Relaxed point defects in BiBa2I2Cs (P-3m1)

Each is one defect in a periodic cell, named by the atoms that it adds and removes. Nearby atoms may have rearranged, and its site needn't be the most stable one. Unless it was free, the lattice is the bulk crystal's, which may come from another functional.

One I vacancy (Ba24Bi12Cs12I23, net moment 1 μB), relaxed in r2SCAN+rVV10:
71
Lattice="0 0 12.8745 15.4135 8.899 12.8745 -15.4135 8.899 12.8745" pbc="T T T"
Bi 0.003 0.002 0.039
Cs 0.063 0.036 6.367
Cs -7.699 4.449 6.448
Cs -2.559 4.444 6.447
Cs 2.569 4.377 6.367
Cs 7.697 4.444 6.447
I -5.131 2.964 8.812
I 0.012 2.959 8.817
I 5.126 2.959 8.817
Ba -2.558 1.48 11.072
Ba 2.569 1.483 11.096
Ba -10.278 5.944 11.072
Ba -5.143 5.936 11.06
Ba 0.009 5.925 11.072
Ba 5.129 5.925 11.072
Ba 10.281 5.936 11.06
Bi 2.569 4.446 12.913
Bi -7.709 4.452 12.869
Bi -2.572 4.451 12.875
Bi 7.71 4.451 12.875
Bi -10.279 8.901 12.913
Bi 0.001 8.896 12.869
Bi 5.137 8.896 12.869
Ba -0.025 2.981 14.701
Ba 5.163 2.981 14.701
Ba -7.697 7.41 14.693
Ba -2.573 7.422 14.681
Ba 2.569 7.427 14.693
Ba 7.711 7.422 14.681
Ba 12.835 7.41 14.693
I -5.13 5.928 16.949
I 10.268 5.928 16.949
I -0.019 5.96 16.945
I 5.156 5.96 16.945
I -7.674 10.384 16.945
I -2.569 10.382 16.947
I 2.569 10.391 16.949
I 7.707 10.382 16.947
I 12.812 10.384 16.945
Cs -10.338 8.935 19.242
Cs -5.134 8.893 19.322
Cs 0.003 8.906 19.322
Cs 5.134 8.906 19.322
Cs 10.272 8.893 19.322
Cs -2.576 13.348 19.322
I -12.845 7.43 21.692
I -7.747 7.439 21.66
I -2.564 7.411 21.687
I 2.569 7.37 21.66
I 7.702 7.411 21.687
I 12.885 7.439 21.66
I -5.144 11.863 21.687
I 0.001 11.872 21.687
I 5.136 11.872 21.687
Ba -7.718 10.379 23.946
Ba -2.569 10.382 23.938
Ba 2.569 10.376 23.934
Ba 7.707 10.382 23.938
Ba 0.003 14.843 23.946
Bi -5.141 8.9 25.744
Bi 10.279 8.9 25.744
Bi 2.569 13.345 25.75
Bi -2.567 13.351 25.744
Ba -5.131 11.866 27.555
Ba -0.003 11.859 27.555
Ba 5.141 11.859 27.555
Ba 10.269 11.866 27.555
Ba 2.569 16.286 27.575
I -0.015 14.802 29.82
I 5.152 14.802 29.82
Cs 2.569 13.36 32.197
